Relaxed surfaces of NaAlO2 (I-42d)

Miller indices refer to the conventional cell with roughly a = 5.1 Å, c = 7.3 Å. A slab's termination, or an adsorbate's site, needn't be the most stable one. Unless it was free, the lattice is the bulk crystal's, which may come from another functional.

A (101) slab (6 Al, 6 Na and 12 O atoms), relaxed in r2SCAN+rVV10 with the first 8 atoms held:
24
Lattice="5.0225 0 0 -2.5112 4.5566 0 0 0 26.4796" pbc="T T F"
Na 2.511 1.789 11.601
O 0.789 0.303 12.125
Na 0 3.375 12.649
O 3.767 1.633 13.562
Al 0 0.405 13.696
O 1.722 3.476 14.22
Al 2.511 1.991 14.744
O 1.256 0.763 14.879
Na 4.901 0.159 7.595
O 0.831 3.054 7.878
Na 2.401 1.707 8.667
Al 0.035 3.165 9.411
O -1.253 4.381 9.376
O -0.769 1.659 9.962
Al -0.002 0.182 10.556
O 1.254 3.507 10.68
Na -0.018 3.538 15.693
O 3.31 2.091 16.312
Na -0.08 0.539 16.926
O 1.263 3.258 17.782
Al 2.512 2.034 17.902
O 1.73 0.516 18.205
Al -0.191 3.55 18.612
O -1.245 2.325 19.053

A (101) slab (12 Al, 12 Na and 24 O atoms), relaxed in r2SCAN+rVV10:
48
Lattice="5.0225 0 0 0 9.1131 0 0 0 27.3926" pbc="T T F"
Na 2.906 0.839 7.546
O 3.296 7.785 7.477
Na 0.118 6.694 7.748
O 3.795 4.497 8.79
Al 2.565 7.766 9.014
O 1.361 9.067 9.011
Al 4.807 3.251 9.305
O 4.197 1.679 9.439
O 1.684 6.319 9.558
Al 2.486 4.833 9.934
O 1.282 3.533 10.038
Al 0.012 0.205 10.053
O 3.773 8.124 10.288
Na 2.469 1.677 10.955
Na 4.969 6.35 11.033
O 3.273 4.754 11.526
O 0.732 0.438 11.657
Na 2.445 7.976 12.132
Na 5.004 3.361 12.239
O 1.218 6.162 12.965
O 3.734 1.663 13.118
Al 2.476 4.936 13.111
Al 4.986 0.432 13.226
O 1.687 3.476 13.696
O 4.218 8.033 13.696
Al 4.986 6.52 14.167
Al 2.476 2.016 14.282
O 3.734 5.289 14.275
O 1.218 0.79 14.427
Na 5.004 3.591 15.154
Na 2.445 8.089 15.261
O 0.732 6.514 15.736
O 3.273 2.198 15.867
Na 4.969 0.602 16.359
Na 2.469 5.275 16.438
O 3.773 7.942 17.104
Al 0.012 6.747 17.34
O 1.282 3.419 17.355
Al 2.486 2.118 17.458
O 1.684 0.633 17.834
O 4.197 5.273 17.954
Al 4.807 3.701 18.088
O 1.361 6.998 18.382
Al 2.565 8.299 18.379
O 3.795 2.455 18.603
Na 0.118 0.258 19.644
Na 2.906 6.113 19.847
O 3.296 8.28 19.916
